Relaxed crystal structures

Ba3UN4 (Fmm2), relaxed in r2SCAN+rVV10:
{"group": "Fmm2", "cell": {"a": 7.773, "b": 11.053, "c": 7.63}, "sites": [["Ba", "4a", 0, 0, 0], ["Ba", "8b", 0.25, 0.25, 0.2443], ["U", "4a", 0, 0, 0.5123], ["N", "8c", 0, 0.1819, 0.4888], ["N", "8d", 0.2031, 0, 0.6997]]}

UNBr (P4/nmm), relaxed in r2SCAN+rVV10:
{"group": "P4/nmm", "origin": 2, "cell": {"a": 3.975, "c": 7.576}, "sites": [["U", "2c", 0.25, 0.25, 0.1493], ["N", "2a", 0.75, 0.25, 0], ["Br", "2c", 0.25, 0.25, 0.6416]]}

UNCl3 (Cmcm), relaxed in r2SCAN+rVV10:
{"group": "Cmcm", "cell": {"a": 3.924, "b": 14.78, "c": 8.358}, "sites": [["U", "4c", 0, 0.0548, 0.25], ["N", "4c", 0.5, 0.0501, 0.25], ["Cl", "4c", 0, 0.2237, 0.25], ["Cl", "8f", 0, 0.0997, 0.5643]]}

UNI (P4/nmm), relaxed in r2SCAN+rVV10:
{"group": "P4/nmm", "origin": 2, "cell": {"a": 3.909, "c": 9.418}, "sites": [["U", "2c", 0.25, 0.25, 0.1218], ["N", "2a", 0.75, 0.25, 0], ["I", "2c", 0.25, 0.25, 0.669]]}

UNF2 (Cmcm), relaxed in r2SCAN+rVV10:
{"group": "Cmcm", "cell": {"a": 3.757, "b": 14.431, "c": 3.767}, "sites": [["U", "4c", 0, 0.1605, 0.25], ["N", "4c", 0, 0.7507, 0.25], ["F", "4c", 0, 0.9286, 0.25], ["F", "4c", 0, 0.5735, 0.25]]}

BaBe2N2 (P4/mbm), relaxed in r2SCAN+rVV10:
{"group": "P4/mbm", "cell": {"a": 5.629, "c": 4.214}, "sites": [["Ba", "2a", 0, 0, 0], ["Be", "4h", 0.3717, 0.8717, 0.5], ["N", "4h", 0.1663, 0.6663, 0.5]]}

BaBe2N2 (I4/mmm), relaxed in r2SCAN+rVV10:
{"group": "I4/mmm", "cell": {"a": 3.169, "c": 10.779}, "sites": [["Ba", "2a", 0, 0, 0], ["Be", "4d", 0, 0.5, 0.25], ["N", "4e", 0, 0, 0.3287]]}

UNCl (R-3m), relaxed in r2SCAN+rVV10:
{"group": "R-3m", "cell": {"a": 3.807, "c": 28.518}, "sites": [["U", "6c", 0, 0, 0.1168], ["N", "6c", 0, 0, 0.1977], ["Cl", "6c", 0, 0, 0.384]]}

BaCN2 (I4/mcm), relaxed in r2SCAN+rVV10:
{"group": "I4/mcm", "cell": {"a": 6.002, "c": 7.128}, "sites": [["Ba", "4a", 0, 0, 0.25], ["C", "4d", 0, 0.5, 0], ["N", "8h", 0.1452, 0.6452, 0]]}

UNI2 (Immm), relaxed in r2SCAN+rVV10:
{"group": "Immm", "cell": {"a": 3.987, "b": 4.478, "c": 14.521}, "sites": [["U", "2a", 0, 0, 0], ["N", "2b", 0.5, 0, 0], ["I", "4j", 0, 0.5, 0.1475]]}

BaZrN2 (P4/nmm), relaxed in r2SCAN+rVV10:
{"group": "P4/nmm", "origin": 2, "cell": {"a": 4.16, "c": 8.358}, "sites": [["Ba", "2c", 0.25, 0.25, 0.8477], ["Zr", "2c", 0.25, 0.25, 0.4122], ["N", "2b", 0.75, 0.25, 0.5], ["N", "2c", 0.25, 0.25, 0.1743]]}
